Relaxed structures from a DFT study of Mo(C6H6)2 adsorbed on W(110), with half a layer of O in threefold hollows (2×1)

They can include metastable forms and reference structures, such as a clean host or a free molecule. Learned potentials proposed many of the starting structures, and made any amorphous part.

A slab (C12H12MoO8W64), relaxed in r2SCAN+rVV10 with the first 32 atoms held:
97
Lattice="10.9511 0 0 -3.6504 10.3248 0 0 0 29" pbc="T T F"
W 0.913 1.291 5
W 3.65 1.291 5
W 6.388 1.291 5
W 9.126 1.291 5
W 0 3.872 5
W 2.738 3.872 5
W 5.476 3.872 5
W 8.213 3.872 5
W -0.913 6.453 5
W 1.825 6.453 5
W 4.563 6.453 5
W 7.301 6.453 5
W -1.825 9.034 5
W 0.913 9.034 5
W 3.65 9.034 5
W 6.388 9.034 5
W 0 0 7.235
W 2.738 0 7.235
W 5.476 0 7.235
W 8.213 0 7.235
W -0.913 2.581 7.235
W 1.825 2.581 7.235
W 4.563 2.581 7.235
W 7.301 2.581 7.235
W -1.825 5.162 7.235
W 0.913 5.162 7.235
W 3.65 5.162 7.235
W 6.388 5.162 7.235
W -2.738 7.744 7.235
W 0 7.744 7.235
W 2.738 7.744 7.235
W 5.476 7.744 7.235
W 0.901 1.3 9.498
W 3.632 1.303 9.457
W 6.379 1.301 9.499
W 9.107 1.303 9.463
W -0.011 3.882 9.5
W 2.719 3.885 9.459
W 5.466 3.883 9.499
W 8.195 3.884 9.464
W -0.923 6.462 9.499
W 1.807 6.464 9.46
W 4.553 6.464 9.501
W 7.282 6.465 9.464
W -1.836 9.044 9.499
W 0.895 9.046 9.458
W 3.642 9.044 9.499
W 6.37 9.046 9.464
W 5.374 0.089 11.658
W 10.85 0.086 11.665
W 1.835 2.559 11.707
W 7.313 2.557 11.719
W 4.462 2.67 11.657
W 9.938 2.666 11.667
W 0.926 5.138 11.718
W 6.401 5.139 11.719
W 3.551 5.249 11.665
W 9.026 5.247 11.668
W 0.012 7.718 11.707
W 5.488 7.721 11.721
W 2.638 7.831 11.661
W 8.112 7.83 11.666
W -0.901 10.3 11.709
W 4.575 10.302 11.719
O 1.347 0.905 12.868
O 6.81 0.903 12.872
O 0.427 3.485 12.866
O 5.9 3.485 12.871
O -0.487 6.071 12.865
O 4.985 6.068 12.866
O -1.391 8.649 12.868
O 4.072 8.65 12.871
H 3.54 2.114 14.159
H 1.304 9.067 14.16
C 3.519 2.104 15.248
H -0.794 8.298 15.239
C 1.232 9.058 15.246
H 1.509 1.308 15.323
H 5.54 2.852 15.441
H 3.218 9.869 15.527
C 2.356 1.642 15.909
C 0.037 8.61 15.859
C 4.658 2.521 15.975
C 2.325 9.508 16.023
Mo 4.135 0.394 16.624
C 2.334 1.596 17.325
C -0.063 8.608 17.272
C 4.633 2.474 17.392
C 2.224 9.505 17.437
H 1.459 1.224 17.842
H -0.979 8.286 17.751
H 5.505 2.77 17.961
H 3.046 9.865 18.042
C 3.471 2.013 18.064
C 1.031 9.052 18.06
H 3.461 1.956 19.146
H 0.946 9.07 19.139

A slab (C12H12MoO8W64), relaxed in r2SCAN+rVV10 with the first 32 atoms held:
97
Lattice="10.9511 0 0 -3.6504 10.3248 0 0 0 29" pbc="T T F"
W 0.913 1.291 5
W 3.65 1.291 5
W 6.388 1.291 5
W 9.126 1.291 5
W 0 3.872 5
W 2.738 3.872 5
W 5.476 3.872 5
W 8.213 3.872 5
W -0.913 6.453 5
W 1.825 6.453 5
W 4.563 6.453 5
W 7.301 6.453 5
W -1.825 9.034 5
W 0.913 9.034 5
W 3.65 9.034 5
W 6.388 9.034 5
W 0 0 7.235
W 2.738 0 7.235
W 5.476 0 7.235
W 8.213 0 7.235
W -0.913 2.581 7.235
W 1.825 2.581 7.235
W 4.563 2.581 7.235
W 7.301 2.581 7.235
W -1.825 5.162 7.235
W 0.913 5.162 7.235
W 3.65 5.162 7.235
W 6.388 5.162 7.235
W -2.738 7.744 7.235
W 0 7.744 7.235
W 2.738 7.744 7.235
W 5.476 7.744 7.235
W 0.903 1.299 9.499
W 3.633 1.302 9.46
W 6.378 1.301 9.501
W 9.108 1.303 9.464
W -0.01 3.881 9.499
W 2.72 3.884 9.458
W 5.467 3.882 9.499
W 8.196 3.884 9.464
W -0.923 6.462 9.499
W 1.807 6.465 9.458
W 4.554 6.463 9.498
W 7.283 6.465 9.463
W -1.835 9.044 9.5
W 0.894 9.047 9.46
W 3.641 9.045 9.498
W 6.371 9.046 9.463
W 5.377 0.087 11.665
W 10.852 0.085 11.667
W 1.837 2.555 11.706
W 7.314 2.559 11.72
W 4.463 2.668 11.659
W 9.939 2.667 11.668
W 0.925 5.137 11.71
W 6.401 5.14 11.718
W 9.027 5.249 11.668
W 3.55 5.252 11.658
W 0.011 7.721 11.71
W 5.489 7.72 11.716
W 2.637 7.833 11.656
W 8.114 7.828 11.667
W -0.898 10.3 11.717
W 4.577 10.302 11.718
O 1.339 0.908 12.865
O 6.812 0.907 12.866
O 0.436 3.486 12.87
O 5.899 3.487 12.871
O -0.474 6.069 12.872
O 4.985 6.065 12.872
O -1.399 8.649 12.866
O 4.078 8.648 12.867
H 2.944 3.611 14.152
H 1.865 7.048 14.153
C 3.009 3.629 15.239
H 5.072 4.282 15.232
C 1.949 7.086 15.237
H 4.029 7.678 15.203
H 0.949 3.029 15.517
H -0.096 6.45 15.543
C 3.182 7.438 15.834
C 4.225 4.013 15.851
C 1.874 3.296 16.014
C 0.828 6.739 16.027
Mo 2.57 5.384 16.622
C 3.295 7.447 17.246
C 4.307 4.065 17.265
C 1.957 3.347 17.428
C 0.943 6.748 17.44
H 5.225 4.38 17.745
H 4.239 7.696 17.714
H 1.091 3.113 18.034
C 2.175 7.104 18.047
C 3.173 3.731 18.052
H 0.099 6.465 18.056
H 3.23 3.791 19.131
H 2.268 7.09 19.126

A slab (C12H12MoO8W64), relaxed in r2SCAN+rVV10 with the first 32 atoms held:
97
Lattice="10.9511 0 0 -3.6504 10.3248 0 0 0 29" pbc="T T F"
W 0.913 1.291 5
W 3.65 1.291 5
W 6.388 1.291 5
W 9.126 1.291 5
W 0 3.872 5
W 2.738 3.872 5
W 5.476 3.872 5
W 8.213 3.872 5
W -0.913 6.453 5
W 1.825 6.453 5
W 4.563 6.453 5
W 7.301 6.453 5
W -1.825 9.034 5
W 0.913 9.034 5
W 3.65 9.034 5
W 6.388 9.034 5
W 0 0 7.235
W 2.738 0 7.235
W 5.476 0 7.235
W 8.213 0 7.235
W -0.913 2.581 7.235
W 1.825 2.581 7.235
W 4.563 2.581 7.235
W 7.301 2.581 7.235
W -1.825 5.162 7.235
W 0.913 5.162 7.235
W 3.65 5.162 7.235
W 6.388 5.162 7.235
W -2.738 7.744 7.235
W 0 7.744 7.235
W 2.738 7.744 7.235
W 5.476 7.744 7.235
W 0.902 1.301 9.499
W 3.633 1.303 9.462
W 6.378 1.301 9.501
W 9.108 1.304 9.46
W -0.01 3.882 9.5
W 2.72 3.883 9.462
W 5.466 3.882 9.5
W 8.195 3.884 9.461
W -0.922 6.463 9.498
W 1.807 6.465 9.463
W 4.553 6.462 9.5
W 7.282 6.463 9.459
W -1.834 9.044 9.496
W 0.895 9.047 9.462
W 3.639 9.044 9.499
W 6.37 9.046 9.46
W 5.375 0.084 11.668
W 10.851 0.088 11.662
W 1.84 2.558 11.719
W 7.315 2.56 11.716
W 4.463 2.667 11.666
W 9.941 2.668 11.665
W 0.926 5.139 11.716
W 6.399 5.138 11.719
W 3.55 5.247 11.667
W 9.024 5.247 11.662
W 0.011 7.721 11.715
W 5.491 7.719 11.711
W 2.636 7.829 11.664
W 8.11 7.826 11.658
W -0.901 10.302 11.712
W 4.579 10.305 11.71
O 1.34 0.903 12.869
O 6.821 0.911 12.866
O 0.425 3.489 12.868
O 5.899 3.486 12.869
O -0.491 6.065 12.866
O 4.984 6.071 12.87
O -1.414 8.649 12.855
O 4.092 8.655 12.858
H 3.363 7.331 15.228
H 1.151 6.152 15.282
C 1.193 7.234 15.309
C 2.444 7.9 15.282
C 2.489 9.316 15.304
H 3.441 9.828 15.257
C 1.287 10.064 15.343
H 4.979 0.822 15.352
H -0.962 7.47 15.378
C -0.009 7.982 15.371
C 0.038 9.398 15.388
H -0.883 9.967 15.409
Mo 1.304 8.62 17.121
H 3.502 7.278 18.744
H 1.306 6.08 18.796
C 2.58 7.84 18.824
H 3.565 9.776 18.805
H 5.084 0.754 18.916
C 1.335 7.16 18.851
H -0.825 7.383 18.914
C 0.126 7.9 18.92
C 2.616 9.257 18.858
C 1.407 9.997 18.919
C 0.162 9.317 18.953
H -0.762 9.881 18.973

A slab (C12H12MoO8W64), relaxed in r2SCAN+rVV10 with the first 32 atoms held:
97
Lattice="10.9511 0 0 -3.6504 10.3248 0 0 0 29" pbc="T T F"
W 0.913 1.291 5
W 3.65 1.291 5
W 6.388 1.291 5
W 9.126 1.291 5
W 0 3.872 5
W 2.738 3.872 5
W 5.476 3.872 5
W 8.213 3.872 5
W -0.913 6.453 5
W 1.825 6.453 5
W 4.563 6.453 5
W 7.301 6.453 5
W -1.825 9.034 5
W 0.913 9.034 5
W 3.65 9.034 5
W 6.388 9.034 5
W 0 0 7.235
W 2.738 0 7.235
W 5.476 0 7.235
W 8.213 0 7.235
W -0.913 2.581 7.235
W 1.825 2.581 7.235
W 4.563 2.581 7.235
W 7.301 2.581 7.235
W -1.825 5.162 7.235
W 0.913 5.162 7.235
W 3.65 5.162 7.235
W 6.388 5.162 7.235
W -2.738 7.744 7.235
W 0 7.744 7.235
W 2.738 7.744 7.235
W 5.476 7.744 7.235
W 0.903 1.3 9.5
W 3.632 1.302 9.462
W 6.378 1.301 9.501
W 9.108 1.302 9.463
W -0.01 3.881 9.501
W 2.719 3.883 9.461
W 5.466 3.881 9.498
W 8.196 3.883 9.461
W -0.922 6.463 9.499
W 1.806 6.465 9.461
W 4.553 6.463 9.494
W 7.284 6.464 9.459
W -1.835 9.044 9.499
W 0.894 9.046 9.463
W 3.64 9.045 9.499
W 6.37 9.048 9.46
W 5.376 0.086 11.667
W 10.85 0.085 11.666
W 1.84 2.557 11.719
W 7.314 2.557 11.719
W 4.463 2.668 11.663
W 9.939 2.666 11.667
W 0.926 5.139 11.719
W 6.402 5.138 11.71
W 9.027 5.247 11.664
W 3.55 5.251 11.656
W 0.013 7.72 11.719
W 5.486 7.72 11.706
W 2.638 7.832 11.663
W 8.113 7.829 11.662
W -0.9 10.3 11.718
W 4.575 10.301 11.718
O 1.334 0.906 12.864
O 6.812 0.906 12.869
O 0.424 3.489 12.865
O 5.901 3.487 12.871
O -0.49 6.068 12.867
O 4.998 6.071 12.861
O -1.404 8.649 12.865
O 4.076 8.646 12.871
H 7.368 6.121 14.508
H 6.104 8.271 14.534
H 3.082 6.443 14.619
H 4.348 4.291 14.66
C 7.139 6.6 15.457
C 6.424 7.821 15.469
C 4.061 4.768 15.589
C 3.347 5.991 15.569
H 8.059 5.047 16.66
C 7.529 5.991 16.674
Mo 5.276 6.32 16.737
C 6.095 8.442 16.698
H 5.53 9.365 16.702
H 5.019 3.275 16.835
C 4.452 4.197 16.825
C 3.022 6.646 16.781
H 2.496 7.592 16.757
C 7.202 6.61 17.908
C 6.486 7.836 17.92
C 4.131 4.852 18.041
C 3.415 6.078 18.019
H 7.479 6.138 18.842
H 3.189 6.588 18.947
H 6.218 8.295 18.863
H 4.45 4.43 18.986

A slab (C12H12MoO8W64), relaxed in r2SCAN+rVV10 with the first 32 atoms held:
97
Lattice="10.9511 0 0 -3.6504 10.3248 0 0 0 29" pbc="T T F"
W 0.913 1.291 5
W 3.65 1.291 5
W 6.388 1.291 5
W 9.126 1.291 5
W 0 3.872 5
W 2.738 3.872 5
W 5.476 3.872 5
W 8.213 3.872 5
W -0.913 6.453 5
W 1.825 6.453 5
W 4.563 6.453 5
W 7.301 6.453 5
W -1.825 9.034 5
W 0.913 9.034 5
W 3.65 9.034 5
W 6.388 9.034 5
W 0 0 7.235
W 2.738 0 7.235
W 5.476 0 7.235
W 8.213 0 7.235
W -0.913 2.581 7.235
W 1.825 2.581 7.235
W 4.563 2.581 7.235
W 7.301 2.581 7.235
W -1.825 5.162 7.235
W 0.913 5.162 7.235
W 3.65 5.162 7.235
W 6.388 5.162 7.235
W -2.738 7.744 7.235
W 0 7.744 7.235
W 2.738 7.744 7.235
W 5.476 7.744 7.235
W 9.11 1.31 9.448
W 8.192 3.873 9.442
W 7.281 6.463 9.448
W 0.904 1.3 9.494
W 3.63 1.301 9.458
W 6.375 1.298 9.498
W -0.006 3.876 9.487
W 2.724 3.885 9.472
W 5.451 3.883 9.504
W -0.922 6.459 9.488
W 1.814 6.466 9.479
W 4.544 6.473 9.523
W -1.828 9.037 9.497
W 0.909 9.035 9.483
W 3.66 9.05 9.502
W 6.371 9.047 9.454
W 10.854 0.087 11.641
W 9.934 2.659 11.65
W 9.008 5.239 11.633
W 8.119 7.836 11.649
W 5.376 0.108 11.65
W 1.846 2.559 11.716
W 7.313 2.551 11.708
W 4.464 2.677 11.676
W 0.873 5.118 11.692
W 6.408 5.134 11.69
W 3.548 5.287 11.746
W 5.497 7.735 11.722
W -0.898 10.302 11.717
W 4.561 10.296 11.693
W 0.013 7.735 11.755
W 2.607 7.765 11.782
O 1.343 0.905 12.855
O 6.822 0.91 12.862
O 0.415 3.46 12.858
O 5.904 3.487 12.862
O -0.558 5.989 12.861
O 5.1 6.067 12.867
O -1.43 8.657 12.878
O 4.181 8.687 12.989
C 1.585 7.738 13.707
H 1.812 5.592 13.834
C 2.442 6.505 13.754
H 0.515 7.487 13.858
H 10.098 0.174 14.088
H 1.469 9.733 14.66
C 1.933 8.753 14.767
C 3.401 6.551 14.912
H 7.242 8.295 14.933
H 4.134 5.756 14.969
C 6.022 10.097 15.008
H 8.291 1.439 15.186
Mo 4.157 8.687 15.187
C 6.444 8.817 15.444
C 8.609 0.487 15.589
C 2.154 8.262 16.084
C 2.933 7.079 16.152
C 5.841 8.282 16.62
C 4.355 10.253 16.758
H 6.169 7.331 17.02
H 1.851 8.788 16.981
H 3.244 6.671 17.107
H 7.209 0.457 17.266
C 4.894 9.067 17.324
H 4.411 8.642 18.197

A slab (C12H12MoO8W64, net moment 0.5 μB), relaxed in r2SCAN+rVV10 with the first 32 atoms held:
97
Lattice="10.9511 0 0 -3.6504 10.3248 0 0 0 29" pbc="T T F"
W 0.913 1.291 5
W 3.65 1.291 5
W 6.388 1.291 5
W 9.126 1.291 5
W 0 3.872 5
W 2.738 3.872 5
W 5.476 3.872 5
W 8.213 3.872 5
W -0.913 6.453 5
W 1.825 6.453 5
W 4.563 6.453 5
W 7.301 6.453 5
W -1.825 9.034 5
W 0.913 9.034 5
W 3.65 9.034 5
W 6.388 9.034 5
W 0 0 7.235
W 2.738 0 7.235
W 5.476 0 7.235
W 8.213 0 7.235
W -0.913 2.581 7.235
W 1.825 2.581 7.235
W 4.563 2.581 7.235
W 7.301 2.581 7.235
W -1.825 5.162 7.235
W 0.913 5.162 7.235
W 3.65 5.162 7.235
W 6.388 5.162 7.235
W -2.738 7.744 7.235
W 0 7.744 7.235
W 2.738 7.744 7.235
W 5.476 7.744 7.235
W 0.903 1.299 9.499
W 3.634 1.301 9.46
W 6.379 1.301 9.501
W 9.108 1.303 9.465
W -0.011 3.881 9.499
W 2.72 3.884 9.456
W 5.468 3.882 9.498
W 8.196 3.884 9.465
W -0.924 6.462 9.499
W 1.807 6.466 9.457
W 4.554 6.463 9.498
W 7.283 6.465 9.463
W -1.836 9.044 9.5
W 0.894 9.047 9.46
W 3.641 9.045 9.499
W 6.371 9.046 9.464
W 5.377 0.086 11.666
W 10.852 0.085 11.669
W 1.837 2.555 11.703
W 7.313 2.558 11.721
W 4.463 2.668 11.657
W 9.938 2.667 11.668
W 0.925 5.136 11.706
W 6.401 5.139 11.719
W 9.026 5.25 11.669
W 3.55 5.252 11.655
W 0.011 7.721 11.71
W 5.488 7.719 11.718
W 2.637 7.835 11.655
W 8.114 7.828 11.668
W -0.899 10.3 11.717
W 4.576 10.301 11.72
O 1.341 0.908 12.867
O 6.812 0.906 12.869
O 0.438 3.486 12.872
O 5.898 3.485 12.874
O -0.471 6.067 12.875
O 4.984 6.063 12.876
O -1.398 8.648 12.868
O 4.077 8.645 12.872
H 3.127 3.515 14.132
H 1.958 6.848 14.143
C 3.115 3.484 15.22
C 1.996 6.892 15.229
H 1.041 2.878 15.317
H 4.075 7.485 15.277
H 5.168 4.137 15.393
H -0.055 6.245 15.448
C 1.925 3.121 15.895
C 4.28 3.843 15.938
C 3.204 7.245 15.875
C 0.846 6.538 15.973
Mo 2.568 5.186 16.63
C 1.9 3.119 17.312
C 3.26 7.249 17.292
C 4.254 3.841 17.355
C 0.904 6.54 17.39
H 0.989 2.866 17.839
H 4.184 7.497 17.798
H 5.131 4.138 17.915
C 3.065 3.478 18.04
H 0.038 6.249 17.97
C 2.11 6.898 18.048
H 3.038 3.499 19.122
H 2.161 6.879 19.129

A slab (C12H12MoO8W64, net moment 0.5 μB), relaxed in rev-vdW-DF2 with the first 32 atoms held:
97
Lattice="10.9873 0 0 -3.6624 10.3589 0 0 0 29.0957" pbc="T T F"
W 0.916 1.295 5.017
W 3.662 1.295 5.017
W 6.409 1.295 5.017
W 9.156 1.295 5.017
W 0 3.885 5.017
W 2.747 3.885 5.017
W 5.494 3.885 5.017
W 8.24 3.885 5.017
W -0.916 6.474 5.017
W 1.831 6.474 5.017
W 4.578 6.474 5.017
W 7.325 6.474 5.017
W -1.831 9.064 5.017
W 0.916 9.064 5.017
W 3.662 9.064 5.017
W 6.409 9.064 5.017
W 0 0 7.259
W 2.747 0 7.259
W 5.494 0 7.259
W 8.24 0 7.259
W -0.916 2.59 7.259
W 1.831 2.59 7.259
W 4.578 2.59 7.259
W 7.325 2.59 7.259
W -1.831 5.179 7.259
W 0.916 5.179 7.259
W 3.662 5.179 7.259
W 6.409 5.179 7.259
W -2.747 7.77 7.259
W 0 7.77 7.259
W 2.747 7.77 7.259
W 5.494 7.77 7.259
W 0.904 1.304 9.528
W 3.644 1.308 9.489
W 6.399 1.306 9.53
W 9.137 1.309 9.493
W -0.012 3.894 9.528
W 2.728 3.898 9.486
W 5.484 3.894 9.527
W 8.221 3.898 9.493
W -0.928 6.484 9.528
W 1.811 6.489 9.485
W 4.568 6.485 9.527
W 7.306 6.488 9.491
W -1.843 9.074 9.529
W 0.896 9.079 9.488
W 3.652 9.075 9.527
W 6.39 9.078 9.492
W 5.389 0.094 11.703
W 10.882 0.092 11.705
W 1.837 2.568 11.737
W 4.472 2.685 11.696
W 9.966 2.683 11.705
W 0.921 5.159 11.739
W 6.415 5.162 11.75
W 3.556 5.277 11.693
W 9.051 5.273 11.705
W 5.5 7.75 11.749
W 0.005 7.751 11.741
W 2.641 7.867 11.691
W 8.135 7.861 11.705
W -0.908 10.339 11.749
W 7.332 2.572 11.753
W 4.585 10.34 11.751
O 1.346 0.914 12.91
O 6.835 0.914 12.912
O 0.439 3.502 12.916
O 5.92 3.502 12.917
O -0.476 6.092 12.917
O 5.003 6.088 12.918
O -1.4 8.68 12.911
O 4.092 8.679 12.914
H 3.061 3.688 14.226
H 1.909 7.015 14.231
C 3.072 3.669 15.322
C 1.934 7.058 15.325
H 5.13 4.36 15.444
H 4.008 7.709 15.396
H 0.999 3.027 15.473
H -0.117 6.364 15.526
C 1.9 3.291 16.03
C 4.251 4.053 16.014
C 3.129 7.444 15.987
C 0.78 6.681 16.062
Mo 2.528 5.37 16.739
C 4.258 4.062 17.436
C 3.171 7.452 17.409
C 1.909 3.297 17.453
C 0.824 6.688 17.484
H 4.091 7.725 17.927
H 1.008 3.031 18.007
H 5.151 4.378 17.977
H -0.049 6.378 18.06
C 3.088 3.682 18.154
C 2.019 7.075 18.156
H 3.087 3.709 19.245
H 2.059 7.06 19.246

A slab (C12H12MoO8W64, net moment 0.5 μB), relaxed in vdW-DF2 with the first 32 atoms held:
97
Lattice="11.2424 0 0 -3.7475 10.5994 0 0 0 29.7714" pbc="T T F"
W 0.937 1.325 5.133
W 3.747 1.325 5.133
W 6.558 1.325 5.133
W 9.369 1.325 5.133
W 0 3.975 5.133
W 2.811 3.975 5.133
W 5.622 3.975 5.133
W 8.431 3.975 5.133
W -0.937 6.625 5.133
W 1.873 6.625 5.133
W 4.684 6.625 5.133
W 7.495 6.625 5.133
W -1.874 9.274 5.133
W 0.937 9.274 5.133
W 3.747 9.274 5.133
W 6.558 9.274 5.133
W 0 0 7.428
W 2.811 0 7.428
W 5.622 0 7.428
W 8.431 0 7.428
W -0.937 2.65 7.428
W 1.873 2.65 7.428
W 4.684 2.65 7.428
W 7.495 2.65 7.428
W -1.874 5.299 7.428
W 0.937 5.299 7.428
W 3.747 5.299 7.428
W 6.558 5.299 7.428
W -2.811 7.95 7.428
W 0 7.95 7.428
W 2.811 7.95 7.428
W 5.622 7.95 7.428
W 3.729 1.337 9.71
W 9.349 1.339 9.716
W 2.792 3.989 9.706
W 8.413 3.989 9.716
W 1.853 6.639 9.706
W 7.476 6.638 9.714
W 0.916 9.29 9.709
W 6.539 9.288 9.715
W 0.928 1.333 9.753
W 6.55 1.336 9.755
W -0.01 3.984 9.753
W 5.614 3.985 9.752
W -0.947 6.634 9.753
W 4.677 6.635 9.752
W -1.883 9.284 9.754
W 3.74 9.286 9.752
W 5.505 0.094 11.977
W 11.125 0.092 11.98
W 1.897 2.617 12.012
W 7.52 2.621 12.033
W 4.567 2.745 11.967
W 10.188 2.744 11.981
W 0.961 5.267 12.016
W 6.583 5.271 12.03
W 3.63 5.397 11.964
W 9.252 5.394 11.981
W 0.023 7.92 12.017
W 5.646 7.918 12.029
W 2.693 8.049 11.963
W 8.315 8.041 11.98
W -0.91 10.568 12.027
W 4.71 10.569 12.031
O 1.383 0.923 13.192
O 6.997 0.92 13.194
O 0.456 3.569 13.198
O 6.059 3.57 13.2
O -0.48 6.221 13.201
O 5.121 6.215 13.2
O -1.428 8.869 13.192
O 4.189 8.864 13.198
H 3.102 3.628 14.641
H 1.877 7.127 14.647
C 3.135 3.621 15.723
C 1.917 7.161 15.726
H 5.19 4.319 15.805
H 3.975 7.851 15.777
H 1.081 2.951 15.929
H -0.12 6.453 15.962
C 4.329 4.019 16.389
C 3.117 7.568 16.373
C 1.981 3.234 16.46
C 0.775 6.771 16.481
Mo 2.578 5.406 17.147
C 4.366 4.034 17.813
C 3.175 7.584 17.797
C 2.021 3.247 17.884
C 0.836 6.787 17.904
H 5.264 4.347 18.329
H 4.086 7.881 18.299
H 1.145 2.965 18.454
H -0.023 6.482 18.487
C 3.213 3.647 18.56
C 2.035 7.195 18.561
H 3.239 3.667 19.642
H 2.084 7.198 19.642
